Relaxed surfaces of Ni6InTe2 (I-4m2)

Miller indices refer to the conventional cell with roughly a = 3.7 Å, c = 20.2 Å. A slab's termination, or an adsorbate's site, needn't be the most stable one. Unless it was free, the lattice is the bulk crystal's, which may come from another functional.

A (001) slab (2 In, 12 Ni and 4 Te atoms), relaxed in RPBE:
18
Lattice="5.5066 0 0 0 5.5066 0 0 0 24.3824" pbc="T T F"
Ni 1.377 1.377 7.561
Te 5.415 2.823 8.741
Te 2.845 5.437 8.741
Ni 1.377 1.377 10.297
Ni 1.377 4.13 10.341
Ni 4.13 1.377 10.396
Ni 4.13 4.13 10.467
In 0.061 0 12.191
Ni 2.76 0 12.191
In 2.692 2.753 12.191
Ni 5.5 2.753 12.191
Ni 4.13 1.377 13.916
Ni 1.377 1.377 14.042
Ni 4.13 4.13 13.987
Ni 1.377 4.13 14.085
Te 2.845 0.07 15.641
Te 5.415 2.684 15.641
Ni 1.377 4.13 16.821

A (001) slab with CO added as an adsorbate (1 C, 2 In, 12 Ni, 1 O and 4 Te atoms), relaxed in RPBE with the first 11 atoms held:
20
Lattice="5.5066 0 0 0 5.5066 0 0 0 24.3824" pbc="T T F"
Ni 1.377 1.377 6.311
Te 5.415 2.823 7.491
Te 2.845 5.437 7.491
Ni 1.377 1.377 9.047
Ni 4.13 1.377 9.146
Ni 1.377 4.13 9.091
Ni 4.13 4.13 9.217
In 0.061 0 10.941
Ni 2.76 0 10.941
In 2.692 2.753 10.941
Ni 5.5 2.753 10.941
Ni 4.13 1.376 12.639
Ni 4.131 4.131 12.726
Ni 1.376 1.376 12.788
Ni 1.375 4.131 12.925
Te 2.86 0.082 14.365
Te 5.399 2.673 14.365
Ni 1.351 4.157 15.68
C 1.331 4.181 17.441
O 1.302 4.209 18.598

A (001) slab (2 In, 12 Ni and 4 Te atoms), relaxed in RPBE with the first 11 atoms held:
18
Lattice="5.5066 0 0 0 5.5066 0 0 0 24.3824" pbc="T T F"
Ni 1.377 1.377 6.311
Te 5.415 2.823 7.491
Te 2.845 5.437 7.491
Ni 1.377 1.377 9.047
Ni 4.13 1.377 9.146
Ni 1.377 4.13 9.091
Ni 4.13 4.13 9.217
In 0.061 0 10.941
Ni 2.76 0 10.941
In 2.692 2.753 10.941
Ni 5.5 2.753 10.941
Ni 4.098 1.41 12.734
Ni 4.097 4.097 12.73
Ni 1.41 1.41 12.794
Ni 1.41 4.099 12.796
Ni 5.479 0.001 14.281
Te 2.766 0 14.44
Te 5.481 2.755 14.44
